Relaxed structures from a DFT study of Mg on Si's site next to interstitial H in SiO2 (P3221)

They can include metastable forms and reference structures, such as a clean host or a free molecule. Learned potentials proposed many of the starting structures, and made any amorphous part.

A periodic cell (HMgO96Si47, charge +1), relaxed in HSE06:
145
Lattice="-12.2981 4.2602 0 -2.4596 -12.7805 0 7.3788 4.2602 10.8321" pbc="T T T"
Si -6.108 -2.102 0.02
Si -1.143 -2.023 0.005
Si -10.986 -1.925 0.032
Si -8.574 2.229 0.021
Si -8.582 -6.127 0.067
O -4.864 -10.168 0.47
O -2.183 -5.979 0.647
O -11.984 2.448 0.64
O -4.649 -1.882 0.652
O -9.526 -1.752 0.682
O -12.106 -5.936 0.755
O -7.132 -5.892 0.784
O -7.228 2.597 0.795
O -2.367 -10.889 0.983
O -4.799 1.816 0.983
O -4.655 -6.769 1.057
O -9.587 1.572 1.081
O -7.097 -2.641 1.169
O -12.007 -2.41 1.181
O -2.152 -2.427 1.19
O -9.59 -6.595 1.257
Si -3.8 -10.598 1.66
Si -6.056 -6.5 1.807
Si -1.176 -6.476 1.804
Si -8.537 -2.328 1.82
Si -3.617 -2.257 1.825
Si -10.993 1.902 1.783
Si -6.146 2.03 1.831
Si -11.054 -6.455 1.865
O -11.568 -7.877 2.42
O -6.552 -7.924 2.385
O -1.667 -7.875 2.417
O -6.584 0.611 2.444
O -1.815 0.801 2.358
O -9.107 -3.679 2.474
O 0.745 -3.698 2.472
O -4.02 -3.629 2.56
O -3.662 -9.461 2.818
O 1.449 -1.246 2.933
O -3.602 -1.057 2.905
O -1.151 -5.394 3.011
O -8.4 -1.214 2.982
O -5.922 3.083 3.018
O -5.775 -5.512 3.064
O -11.02 -5.395 3.085
Si -2.672 0.093 3.529
Si -7.46 -8.504 3.581
Si -2.569 -8.523 3.579
Si -0.189 -4.275 3.643
Si -7.465 -0.069 3.609
Si -9.955 4.183 3.576
Si -10.015 -4.282 3.658
Si -4.898 -4.333 3.712
O -8.392 -7.335 4.162
O -3.588 1.204 4.232
O -10.909 -3.102 4.296
O -1.094 -3.111 4.311
O 1.345 0.938 4.316
O -8.388 1.044 4.312
O -5.898 -3.259 4.377
O -3.212 -7.352 4.493
O -1.639 -9.334 4.601
O -6.482 -0.709 4.717
O -1.737 -0.581 4.679
O -8.938 3.586 4.67
O -9.064 -4.889 4.813
O 0.721 -4.896 4.824
O -4.066 3.716 4.778
O -3.895 -4.872 4.882
Si -8.495 -6.287 5.375
Si 1.36 -6.238 5.43
Si -6.03 -2.064 5.44
Si -1.142 -1.897 5.36
Si 1.329 2.144 5.378
Si -8.46 2.237 5.389
Si -3.579 2.314 5.401
Si -3.428 -6.229 5.617
O -7.046 -6.033 6.035
O -9.488 -1.683 6.05
O 0.31 -1.585 5.974
O 2.795 2.418 5.989
O -2.104 2.492 6.019
O -4.588 -1.802 6.131
O -7.034 2.53 6.062
O 2.763 -2.455 6.521
O -7.035 5.882 6.486
O -4.558 -6.737 6.637
O -2.075 -5.891 6.562
O -7.058 -2.487 6.604
O -4.561 1.808 6.569
O 0.337 1.778 6.596
O 0.437 -6.789 6.655
O -2.068 -2.412 6.655
Si 1.306 -2.155 7.106
Si 3.812 1.886 7.124
Si -6.035 -6.439 7.217
Si -8.514 -2.214 7.227
Si -6.014 2.041 7.209
Si -1.126 2.025 7.215
Si -3.57 -2.133 7.301
Si -0.931 -6.684 7.434
O 0.583 -3.564 7.563
O 3.23 0.54 7.784
O -6.557 0.65 7.808
O 3.207 -7.831 7.863
O -1.639 0.667 7.904
O -1.493 -8.071 7.957
O -3.819 -3.573 8.044
O -4.093 5.024 7.968
O -5.931 -5.185 8.231
Mg -1.397 -3.772 8.151
H 1.002 -4.061 8.29
O 3.959 2.987 8.286
O 3.854 -5.344 8.376
O 1.381 -1.18 8.374
O -3.514 -1.01 8.424
O -5.912 3.143 8.376
O -1.09 3.171 8.354
O -0.726 -5.652 8.808
Si 2.368 -8.641 8.969
Si 2.308 -0.007 8.989
Si -7.493 0.073 8.98
Si -4.998 -4.174 9.05
Si -2.577 0.126 9.107
Si -0.109 4.207 9.079
Si -5.035 4.302 9.059
O 0.541 -5.327 9.438
O -5.901 -2.985 9.63
O 3.858 -3.04 9.592
O 1.36 1.138 9.605
O -0.932 5.477 9.621
O 1.29 -7.718 9.72
O -1.214 -2.896 9.73
O -3.564 1.271 9.653
O -6.062 5.35 9.71
O -6.55 -0.504 10.145
O 5.827 3.607 10.106
O -4.227 -4.921 10.235
O 3.243 -0.571 10.17
O -4.092 3.734 10.237
O -1.702 -0.407 10.339
O 0.711 3.564 10.295
Si 1.134 -6.425 10.632
Si 3.761 -1.961 10.792
Si -6.111 -1.896 10.815

A periodic cell (HMgO96Si47, charge -1), relaxed in HSE06:
145
Lattice="-12.2981 4.2602 0 -2.4596 -12.7805 0 7.3788 4.2602 10.8321" pbc="T T T"
Si -6.081 -1.993 0.001
O -4.521 -10.408 0.605
O -11.961 -5.958 0.617
O -7.102 -5.897 0.601
O -7.05 2.456 0.614
O -2.18 -6.025 0.652
O -4.639 -1.751 0.677
O -9.583 -1.725 0.654
O -11.993 2.468 0.655
O -4.662 -6.713 1.129
O -12.024 -2.519 1.114
O -7.114 -2.478 1.141
O -2.167 -2.5 1.138
O -9.517 1.727 1.122
O -2.067 -11.049 1.185
O -4.553 1.784 1.179
O -9.489 -6.557 1.277
Si -6.132 -6.456 1.748
Si -3.551 -10.856 1.785
Si -1.161 -6.523 1.797
Si -10.983 -6.419 1.817
Si -3.609 -2.255 1.808
Si -8.563 -2.227 1.796
Si -10.953 1.994 1.797
Si -6.021 2.005 1.774
O -11.501 -7.82 2.42
O -6.64 -7.832 2.413
O -4.123 -3.638 2.444
O -6.531 0.625 2.44
O -1.692 -7.89 2.458
O -9.09 -3.578 2.485
O -1.583 0.546 2.46
O -11.474 0.645 2.506
O -3.522 -9.728 2.934
O -6.032 -5.357 2.936
O -1.053 -5.387 2.932
O -8.447 -1.093 2.94
O 1.449 -1.119 2.929
O -6.006 3.138 2.93
O -11.012 -5.319 3
O -3.501 -1.156 2.984
Si -2.64 -8.556 3.584
Si -7.525 -8.506 3.573
Si -5.058 -4.267 3.599
Si -0.143 -4.258 3.628
Si -10.021 -4.221 3.634
Si -7.482 0.018 3.587
Si -2.547 -0.023 3.616
Si -9.939 4.299 3.577
O -3.673 -7.472 4.175
O -3.475 1.131 4.244
O -8.398 1.174 4.234
O -8.459 -7.399 4.277
O -10.948 -3.099 4.308
O -5.943 -3.114 4.29
O -1.108 -3.133 4.26
O 1.404 1.127 4.278
O -9.061 -4.884 4.75
O -4.12 -4.94 4.719
O -4.103 3.628 4.702
O -8.96 3.687 4.705
O -1.708 -9.162 4.751
O 0.748 -4.88 4.815
O -6.569 -0.62 4.754
O -1.623 -0.633 4.79
Si -3.635 -6.347 5.335
Si -8.537 -6.256 5.406
Si -6.05 -1.984 5.434
Si -1.159 -2.03 5.437
Si -8.45 2.317 5.366
Si -3.579 2.268 5.383
Si 1.295 2.263 5.422
Si 1.246 -6.26 5.484
O -2.132 -6.24 5.856
O -7.005 2.536 6.032
O -7.087 -6.007 6.059
O 0.306 -1.868 6.086
O -9.579 -1.749 6.094
O -4.627 -1.711 6.127
O -2.14 2.516 6.059
O 2.744 2.534 6.073
O -4.627 -6.772 6.538
O 2.842 -2.395 6.538
O -4.586 1.775 6.546
O 0.263 -6.772 6.638
O -7.098 -2.476 6.558
O -2.18 -2.474 6.589
O 0.294 1.739 6.575
O -7.089 6.043 6.563
Si -1.271 -6.638 7.188
Si -6.063 -6.505 7.204
Si -8.543 -2.239 7.222
Si 1.391 -2.241 7.203
Si -6.028 2.025 7.209
Si -1.162 1.97 7.225
Si 3.764 2.041 7.22
Si -3.605 -2.212 7.284
O -1.745 -8.119 7.702
O -1.693 0.58 7.837
O 1.016 -3.686 7.86
O -9.028 -3.611 7.899
O -4.129 -3.608 7.876
O -6.565 0.656 7.868
O 3.249 0.657 7.858
O -4.121 4.902 7.867
O -1.496 -5.624 8.34
O 3.839 -5.344 8.348
O -5.977 -5.385 8.357
O -3.56 -1.09 8.441
O 1.413 -1.118 8.352
O -1.121 3.024 8.444
O -5.97 3.141 8.37
O 3.865 3.14 8.388
H 1.63 -4.042 8.53
Si -5.031 -4.266 9.027
Si -7.5 0.019 9.02
Si 2.331 0.021 9.018
Si -0.15 4.2 8.977
Si -5.064 4.299 9.025
Si 2.318 -8.49 9.052
Mg -0.51 -4.294 9.135
Si -2.634 0.079 9.058
O -1.369 -2.734 9.592
O -3.595 1.282 9.563
O -1.076 5.342 9.638
O -6.016 5.44 9.639
O 1.368 -7.385 9.693
O -5.966 -3.132 9.686
O 3.848 -3.11 9.662
O 1.392 1.136 9.687
O -4.12 -4.923 10.178
O 0.945 -4.819 10.227
O -6.595 -0.638 10.176
O 3.283 -0.606 10.155
O 0.809 3.636 10.153
O -4.173 3.714 10.235
O 5.728 3.66 10.199
O -1.767 -0.32 10.358
Si 1.355 -6.202 10.82
Si -6.033 -2.001 10.829
Si 3.751 -1.99 10.825
Si -1.229 -1.797 10.823
Si -3.644 2.304 10.809
Si 6.229 2.271 10.828
Si -1.119 6.471 10.786

A periodic cell (HMgO96Si47, charge -2, net moment 1 μB), relaxed in HSE06:
145
Lattice="-12.2981 4.2602 0 -2.4596 -12.7805 0 7.3788 4.2602 10.8321" pbc="T T T"
Si -6.103 -10.499 0.011
Si -8.529 -6.25 0.017
Si -6.004 -2.015 0.027
Si -1.239 -1.88 0.006
Si -8.56 2.23 0.006
Si -11.008 -1.968 0.084
O -9.463 -1.883 0.618
O -12.022 2.559 0.596
O -4.666 -10.272 0.694
O -2.12 -6.153 0.692
O -12.019 -6.071 0.653
O -7.069 -6.043 0.66
O -4.568 -1.714 0.678
O -7.119 2.501 0.68
O -4.604 -6.82 1.129
O -4.659 1.752 1.149
O -2.195 -11.014 1.16
O -9.538 -6.754 1.168
O -6.999 -2.546 1.181
O -9.579 1.758 1.155
O -11.909 -2.6 1.308
O -2.093 -2.31 1.341
Si -3.639 -10.779 1.83
Si -10.997 -6.525 1.809
Si -6.034 -6.534 1.801
Si -8.481 -2.332 1.783
Si -11.054 2.027 1.753
Si -6.097 2.015 1.826
Si -1.087 -6.572 1.856
Si -3.588 -2.184 1.871
O -11.479 -7.908 2.467
O -6.576 -7.882 2.493
O -1.61 -7.935 2.55
O -8.99 -3.704 2.458
O -4.112 -3.586 2.458
O 0.738 -3.572 2.484
O -6.606 0.641 2.489
O -1.7 0.641 2.509
O -5.929 -5.392 2.934
O -8.427 -1.206 2.938
O 1.351 -1.098 2.912
O -3.528 -9.658 2.985
O -10.934 -5.392 2.954
O -1.079 -5.404 2.981
O -5.999 3.155 2.957
O -3.627 -1.086 3.057
Si -7.522 -8.508 3.646
Si -9.98 -4.265 3.597
Si -5.018 -4.252 3.61
Si -0.158 -4.253 3.623
Si -7.545 -0.046 3.607
Si -9.976 4.236 3.599
Si -2.586 -8.546 3.667
Si -2.634 0.022 3.671
O -10.901 -3.106 4.231
O -8.562 1.035 4.226
O -8.453 -7.368 4.293
O -3.516 -7.394 4.292
O -5.969 -3.152 4.299
O -1.102 -3.158 4.336
O 1.435 1.13 4.282
O -3.55 1.157 4.324
O -4.034 -4.868 4.722
O -9.056 3.558 4.731
O -1.694 -9.193 4.847
O -9.081 -4.876 4.773
O 0.811 -4.878 4.76
O -6.611 -0.666 4.763
O -1.68 -0.637 4.795
O -4.141 3.623 4.785
Si 1.329 -6.259 5.4
Si -8.497 -6.222 5.44
Si -3.577 -6.243 5.424
Si -6.08 -2.021 5.446
Si -8.545 2.173 5.375
Si -1.172 -2.009 5.462
Si 1.311 2.208 5.476
Si -3.66 2.265 5.501
O -7.064 2.329 5.932
O -7.029 -5.881 5.982
O -2.111 -6.024 6.064
O -9.521 -1.78 6.064
O -4.637 -1.751 6.107
O 0.281 -1.757 6.11
O -2.172 2.491 6.091
O 2.738 2.477 6.164
O 0.33 -6.752 6.567
O -4.585 -6.658 6.579
O -7.091 -2.531 6.595
O -2.18 -2.479 6.627
O 2.746 -2.527 6.558
O 0.26 1.649 6.563
O -4.67 1.712 6.61
O -7.057 6.099 6.598
Si -6.105 -6.553 7.167
Si -1.114 -6.506 7.231
Si -8.547 -2.31 7.242
Si 1.323 -2.245 7.241
Si -6.171 1.884 7.238
Si -1.171 1.978 7.244
Si -3.638 -2.246 7.273
Si 3.812 2.024 7.299
O -4.205 4.852 7.597
O -6.674 0.383 7.693
O 3.219 -7.951 7.867
O -1.604 -7.874 7.912
O -4.154 -3.635 7.89
O 0.81 -3.616 7.912
O -1.725 0.633 7.927
O 3.321 0.616 7.9
H -3.287 3.044 8.312
O 3.783 -5.501 8.448
O -6.023 -5.427 8.354
O -1.049 -5.375 8.379
O -3.559 -1.146 8.444
O 1.44 -1.123 8.388
O -0.941 3.095 8.373
O -6.345 2.828 8.451
O 3.813 3.153 8.454
Si -5.1 -4.313 9.014
Si -7.523 -0.077 8.978
Si 2.292 -8.478 9.088
Si -0.142 -4.233 9.054
Si -2.656 0.023 9.099
Si 2.411 -0.021 9.058
Mg -5.273 4.255 9.053
Si -0.078 4.251 9.053
O 1.334 -7.278 9.614
O 5.939 1.412 9.649
O -6.026 -3.183 9.697
O 3.856 -3.204 9.661
O -1.096 -3.098 9.676
O 1.481 1.122 9.712
O -1.037 5.361 9.7
O -3.607 1.096 9.789
O -6.569 -0.669 10.144
O -4.136 -4.922 10.16
O 3.3 -0.689 10.216
O -1.663 -0.612 10.213
O 0.841 3.622 10.219
O 0.754 -4.832 10.251
O 5.622 3.872 10.369
O -4.156 3.681 10.482
Si 3.831 -2.082 10.819
Si -6.092 -2.041 10.827
